Computed properties of PoPBr (P3m1)

PoPBr was derived from PoBiBr (P3m1; itself a constructed crystal) by replacing Bi by P.

The geometry is from r2SCAN+D3(BJ) (VASP, 450 eV cutoff) under symmetry constraints. Values from the hybrid HSE06+D3(BJ) (VASP) and rev-vdW-DF2 (VASP) follow a separate relaxation.

Computing times, on virtual CPUs of a shared Intel Xeon server
Method | k-points | One run
r2SCAN+D3(BJ) (VASP) | 8×8×5 | 70 s on 1 CPU
rev-vdW-DF2 (VASP) | 8×8×5 | 51 s on 1 CPU
TASK (VASP) | 8×8×5 | 43 s on 1 CPU
r2SCAN+rVV10 (VASP) | 8×8×5 | 1.8 min on 1 CPU
HSE06+D3(BJ) (VASP) | 4×4×3 | 2 min on 2 CPUs
RPA@r2SCAN (VASP) | n/a | 34 min on 8 CPUs
One run is the wall time to compute the 3-atom cell from scratch, at fixed geometry with those k-points, plus any analysis of its bands, orbitals and charges, which differs between methods. Semilocal runs correct the energies, forces and stresses of HSE06+D3(BJ) (VASP) for a coarse k-mesh, and a single run's time leaves them out. The RPA's time for a cell covers about twenty starts of its program, on the primitive cell and several k-meshes, which count as one run.

The formation energy's elemental references include the Br2 molecule and orthorhombic P. Spin-orbit coupling splits the 6p bands of Po by 2 eV or more, so the gaps, masses and densities of states of a method without it are rough. HSE06+D3(BJ) (VASP): In tests on layered crystals, this functional made a layer's own lattice about 1% too small, and put the layers about 3% too close. The HSE06+D3(BJ) k-mesh is coarse, which can put its gap about 0.05 eV off.

The crystal is trigonal, P3m1 (No. 156), with a = 3.963 Å, c = 6.131 Å. Its sites are Br 1c (2/3, 1/3, 0.650); P 1a (0, 0, 0.047); Po 1b (1/3, 2/3, 0.291).

Band gap (eV): r2SCAN+D3(BJ) gives 0.48, HSE06+D3(BJ) gives 0.37
Formation energy (eV/atom): r2SCAN+D3(BJ) gives −0.135, HSE06+D3(BJ) gives −0.111, rev-vdW-DF2 gives −0.176
Volume per atom (Å³): r2SCAN+D3(BJ) gives 27.80, HSE06+D3(BJ) gives 25.55, rev-vdW-DF2 gives 27.28
Bulk modulus (GPa): r2SCAN+D3(BJ) gives 29, rev-vdW-DF2 gives 48
Harmonic-mean electron mass (m_e): r2SCAN+D3(BJ) gives 0.192

In r2SCAN+D3(BJ) the gap is direct; the valence edge is mainly P p; the conduction edge is mainly Po p and Br p. Local-orbital vdW-DF-cx in the program SIESTA disagrees on the band gap, giving 0.06 eV.

At 0 K, rev-vdW-DF2 finds no imaginary vibration at the zone centre. The RPA's numerical error is about 5 meV per atom in a crystal with a clear gap and 15 in one without, or at times three times that, so it doesn't resolve smaller differences. In RPA@r2SCAN (VASP), at the r2SCAN+D3(BJ) geometry, this crystal's formation energy from the elements is −0.093 eV/atom.